Relaxed structures: Os(0001) on TaN-ended Ta2N(−12−11) (ε-Fe2N structure)

The metal film is strained to fit the substrate, and the learned potential PET-MAD placed it. DFT then relaxed the substrate's upper half and the film's two nearest planes, with the rest of the film rigid.

The substrate's slab alone (12 N and 24 Ta atoms), relaxed in r2SCAN+rVV10:
36
Lattice="-1.4244 7.0747 0 -7.2167 0 0 0 0 27.8999" pbc="T T F"
N -0.527 0.43 5.5
N -7.477 4.167 6.297
Ta -7.742 6.339 6.347
N -5.561 6.509 6.298
Ta -4.422 1.505 6.499
Ta -2.348 4.039 6.504
Ta -7.279 2.023 6.606
Ta -3.421 6.739 6.606
Ta -5.412 4.431 6.736
N -3.9 3.191 7.623
Ta -2.381 1.95 8.574
Ta -7.63 4.303 8.619
Ta -5.725 6.631 8.619
N -7.47 2.177 8.788
N -3.608 6.893 8.788
Ta -0.046 0.038 8.975
Ta -5.332 2.397 8.974
Ta -3.403 4.754 8.974
N -7.216 5.907 9.959
Ta -7.673 2.344 10.932
Ta -5.75 4.707 10.914
Ta -3.814 7.059 10.931
N -5.531 2.59 11.16
N -3.632 4.91 11.16
Ta -5.364 0.436 11.288
Ta -3.391 2.776 11.314
Ta -1.488 5.171 11.288
N -1.884 1.541 12.314
Ta -0.368 0.3 13.179
Ta -5.741 2.693 13.248
Ta -3.774 5.096 13.248
Ta -3.426 0.716 13.467
Ta -1.379 3.216 13.465
Ta -6.688 5.474 13.455
N -5.505 0.566 13.632
N -1.642 5.284 13.632

The strained film alone (32 Os atoms), relaxed in r2SCAN+rVV10:
32
Lattice="-1.4244 7.0747 0 -7.2167 0 0 0 0 27.8999" pbc="T T F"
Os -4.606 0.153 15.768
Os -2.077 1.037 15.768
Os -6.766 1.921 15.768
Os -4.238 2.806 15.768
Os -1.709 3.69 15.768
Os -6.398 4.574 15.768
Os -3.87 5.459 15.768
Os -1.342 6.343 15.768
Os -6.158 0.46 17.868
Os -3.629 1.345 17.868
Os -1.101 2.229 17.868
Os -5.79 3.113 17.868
Os -3.261 3.998 17.868
Os -7.95 4.882 17.868
Os -5.422 5.766 17.868
Os -2.894 6.651 17.868
Os -4.606 0.151 20.022
Os -2.077 1.035 20.022
Os -6.766 1.92 20.022
Os -4.238 2.804 20.022
Os -1.71 3.688 20.022
Os -6.398 4.573 20.022
Os -3.87 5.457 20.022
Os -1.342 6.341 20.022
Os -6.168 0.446 22.178
Os -3.64 1.33 22.178
Os -1.112 2.214 22.178
Os -5.801 3.099 22.178
Os -3.272 3.983 22.178
Os -7.961 4.867 22.178
Os -5.433 5.752 22.178
Os -2.905 6.636 22.178
